Relaxed surfaces of CoNi3 (R-3m)

Miller indices refer to the conventional cell with roughly a = 4.9 Å, c = 18.3 Å. A slab's termination, or an adsorbate's site, needn't be the most stable one. Unless it was free, the lattice is the bulk crystal's, which may come from another functional.

A (0001) slab (6 Co and 18 Ni atoms, net moment 23.5 μB), relaxed in RPBE:
24
Lattice="5.0197 0 0 -2.5098 4.3472 0 0 0 24.2788" pbc="T T F"
Ni 0 0 7.035
Ni 2.51 0.009 7.037
Ni 1.263 2.169 7.037
Ni 3.757 2.169 7.037
Co 1.256 0.725 9.047
Co 3.763 0.725 9.047
Co 2.51 2.897 9.047
Ni 0 2.898 9.072
Ni 0 1.446 11.099
Ni 2.51 1.449 11.096
Ni -1.258 3.624 11.099
Ni 1.258 3.624 11.099
Ni 1.252 0.723 13.18
Ni 3.768 0.723 13.18
Ni 0 2.898 13.183
Ni 2.51 2.901 13.18
Ni 2.51 1.449 15.207
Co 0 1.451 15.231
Co -1.254 3.622 15.231
Co 1.254 3.622 15.231
Ni 0 0 17.244
Ni -1.247 2.178 17.242
Ni 1.247 2.178 17.242
Ni 0 4.338 17.242

A (0001) slab with O added as an adsorbate (18 Co, 54 Ni and 1 O atoms, net moment 69.9 μB), relaxed in RPBE with the first 36 atoms held:
73
Lattice="0 8.6943 0 -7.5295 4.3472 0 0 0 24.2788" pbc="T T F"
Ni 0 0 5.785
Ni -3.757 2.169 5.787
Ni -1.263 2.169 5.787
Ni -2.51 4.347 5.785
Ni -5.02 4.356 5.787
Ni 0 4.356 5.787
Ni -6.267 6.516 5.787
Ni -3.772 6.516 5.787
Ni -1.247 6.516 5.787
Ni -5.02 8.694 5.785
Ni -2.51 8.703 5.787
Ni -6.282 10.863 5.787
Co -1.256 0.725 7.797
Ni -5.02 2.898 7.822
Co -2.51 2.897 7.797
Ni 0 2.898 7.822
Co -6.273 5.072 7.797
Co -3.766 5.072 7.797
Co -1.254 5.072 7.797
Co -5.02 7.244 7.797
Ni -2.51 7.245 7.822
Co 0 7.244 7.797
Co -6.276 9.42 7.797
Co -3.763 9.42 7.797
Ni -2.51 1.449 9.846
Ni 0 1.446 9.849
Ni -6.277 3.624 9.849
Ni -3.762 3.624 9.849
Ni -1.258 3.624 9.849
Ni -5.02 5.796 9.846
Ni -2.51 5.793 9.849
Ni 0 5.796 9.846
Ni -6.272 7.971 9.849
Ni -3.768 7.971 9.849
Ni -1.252 7.971 9.849
Ni -5.02 10.14 9.849
Ni -1.251 0.722 11.932
Ni -5.019 2.898 11.932
Ni -2.51 2.903 11.932
Ni 0 2.898 11.932
Ni -6.278 5.071 11.929
Ni -3.763 5.069 11.929
Ni -1.257 5.069 11.929
Ni -5.018 7.248 11.929
Ni -2.51 7.246 11.932
Ni -0.001 7.248 11.929
Ni -6.271 9.419 11.929
Ni -3.769 9.417 11.932
Ni -2.51 1.449 13.938
Co -0.013 1.456 13.991
Co -6.277 3.624 13.973
Co -3.765 3.608 13.991
Co -1.255 3.608 13.991
Ni -5.02 5.796 13.95
Co -2.51 5.794 13.973
Ni 0 5.796 13.95
Co -6.273 7.971 13.973
Co -3.752 7.978 13.991
Co -1.268 7.978 13.991
Co -5.007 10.151 13.991
Ni -7.491 4.325 15.98
Ni -5.021 4.347 15.976
Ni -2.51 4.391 15.98
Ni -6.275 6.522 15.976
Ni -3.764 6.52 15.976
Ni -1.256 6.52 15.976
Ni -7.529 8.694 15.976
Ni -5.058 8.672 15.98
Ni -6.274 10.869 15.976
Ni -3.805 2.197 16.085
Ni -1.215 2.197 16.085
Ni -2.51 8.648 16.085
O -2.51 1.449 17.193

A (0001) slab with O added as an adsorbate (18 Co, 54 Ni and 1 O atoms, net moment 69.6 μB), relaxed in RPBE with the first 36 atoms held:
73
Lattice="0 8.6943 0 -7.5295 4.3472 0 0 0 24.2788" pbc="T T F"
Ni 0 0 5.785
Ni -3.757 2.169 5.787
Ni -1.263 2.169 5.787
Ni -2.51 4.347 5.785
Ni -5.02 4.356 5.787
Ni 0 4.356 5.787
Ni -6.267 6.516 5.787
Ni -3.772 6.516 5.787
Ni -1.247 6.516 5.787
Ni -5.02 8.694 5.785
Ni -2.51 8.703 5.787
Ni -6.282 10.863 5.787
Co -1.256 0.725 7.797
Ni -5.02 2.898 7.822
Co -2.51 2.897 7.797
Ni 0 2.898 7.822
Co -6.273 5.072 7.797
Co -3.766 5.072 7.797
Co -1.254 5.072 7.797
Co -5.02 7.244 7.797
Ni -2.51 7.245 7.822
Co 0 7.244 7.797
Co -6.276 9.42 7.797
Co -3.763 9.42 7.797
Ni -2.51 1.449 9.846
Ni 0 1.446 9.849
Ni -6.277 3.624 9.849
Ni -3.762 3.624 9.849
Ni -1.258 3.624 9.849
Ni -5.02 5.796 9.846
Ni -2.51 5.793 9.849
Ni 0 5.796 9.846
Ni -6.272 7.971 9.849
Ni -3.768 7.971 9.849
Ni -1.252 7.971 9.849
Ni -5.02 10.14 9.849
Ni -1.255 0.724 11.935
Ni -5.018 2.898 11.937
Ni -2.51 2.901 11.936
Ni -0.002 2.898 11.937
Ni -6.279 5.07 11.924
Ni -3.762 5.067 11.933
Ni -1.258 5.067 11.933
Ni -5.02 7.248 11.92
Ni -2.51 7.242 11.931
Ni 0 7.248 11.92
Ni -6.27 9.417 11.924
Ni -3.765 9.418 11.935
Ni -5.02 5.798 13.946
Ni 0.001 5.798 13.946
Ni -2.51 1.452 13.97
Co -0.008 1.456 13.988
Co -3.765 3.62 13.99
Co -1.255 3.62 13.99
Co -2.51 5.778 13.989
Co -6.273 7.969 13.97
Co -3.762 7.97 13.972
Co -1.257 7.97 13.972
Co -5.012 10.15 13.988
Co -6.276 12.317 13.97
Ni -5.067 4.363 15.973
Ni -6.278 6.53 15.974
Ni -3.763 6.515 15.973
Ni -1.256 6.515 15.973
Ni -2.51 8.633 15.979
Ni -7.482 8.71 15.973
Ni -5.012 8.686 15.977
Ni -0.007 8.686 15.977
Ni -6.271 10.878 15.974
Ni -1.216 2.162 16.092
Ni -2.51 4.363 16.091
Ni -3.803 10.856 16.092
O -2.51 2.879 17.219

A (0001) slab with O added as an adsorbate (18 Co, 54 Ni and 1 O atoms, net moment 70 μB), relaxed in RPBE with the first 36 atoms held:
73
Lattice="0 8.6943 0 -7.5295 4.3472 0 0 0 24.2788" pbc="T T F"
Ni 0 0 5.785
Ni -3.757 2.169 5.787
Ni -1.263 2.169 5.787
Ni -2.51 4.347 5.785
Ni -5.02 4.356 5.787
Ni 0 4.356 5.787
Ni -6.267 6.516 5.787
Ni -3.772 6.516 5.787
Ni -1.247 6.516 5.787
Ni -5.02 8.694 5.785
Ni -2.51 8.703 5.787
Ni -6.282 10.863 5.787
Co -1.256 0.725 7.797
Ni -5.02 2.898 7.822
Co -2.51 2.897 7.797
Ni 0 2.898 7.822
Co -6.273 5.072 7.797
Co -3.766 5.072 7.797
Co -1.254 5.072 7.797
Co -5.02 7.244 7.797
Ni -2.51 7.245 7.822
Co 0 7.244 7.797
Co -6.276 9.42 7.797
Co -3.763 9.42 7.797
Ni -2.51 1.449 9.846
Ni 0 1.446 9.849
Ni -6.277 3.624 9.849
Ni -3.762 3.624 9.849
Ni -1.258 3.624 9.849
Ni -5.02 5.796 9.846
Ni -2.51 5.793 9.849
Ni 0 5.796 9.846
Ni -6.272 7.971 9.849
Ni -3.768 7.971 9.849
Ni -1.252 7.971 9.849
Ni -5.02 10.14 9.849
Ni -1.251 0.722 11.927
Ni -5.016 2.896 11.928
Ni -2.51 2.903 11.926
Ni 0 2.896 11.932
Ni -6.276 5.074 11.927
Ni -3.762 5.071 11.925
Ni -1.257 5.069 11.926
Ni -5.018 7.248 11.926
Ni -2.509 7.246 11.932
Ni -0.002 7.245 11.927
Ni -6.273 9.417 11.925
Ni -3.769 9.416 11.926
Ni -2.505 1.446 13.942
Co -6.275 3.623 13.933
Co -3.775 3.621 13.982
Co -1.251 3.622 13.971
Co -7.523 5.779 13.99
Ni -5.017 5.783 13.964
Co -2.51 5.795 13.967
Co -6.274 7.97 13.967
Co -3.763 7.967 13.971
Co -1.237 7.973 13.99
Ni -7.516 10.148 13.964
Co -5.023 10.153 13.982
Ni -3.736 2.157 15.969
Ni -1.249 2.183 15.974
Ni -2.508 4.342 15.975
Ni -0.01 4.334 15.975
Ni -3.758 6.537 15.975
Ni -1.303 6.5 15.969
Ni -6.28 6.573 15.969
Ni -5.015 8.696 15.975
Ni -2.515 8.685 15.974
Ni -0.032 0.018 16.08
Ni -4.994 4.374 16.062
Ni -6.285 10.833 16.062
O -6.262 3.615 17.198
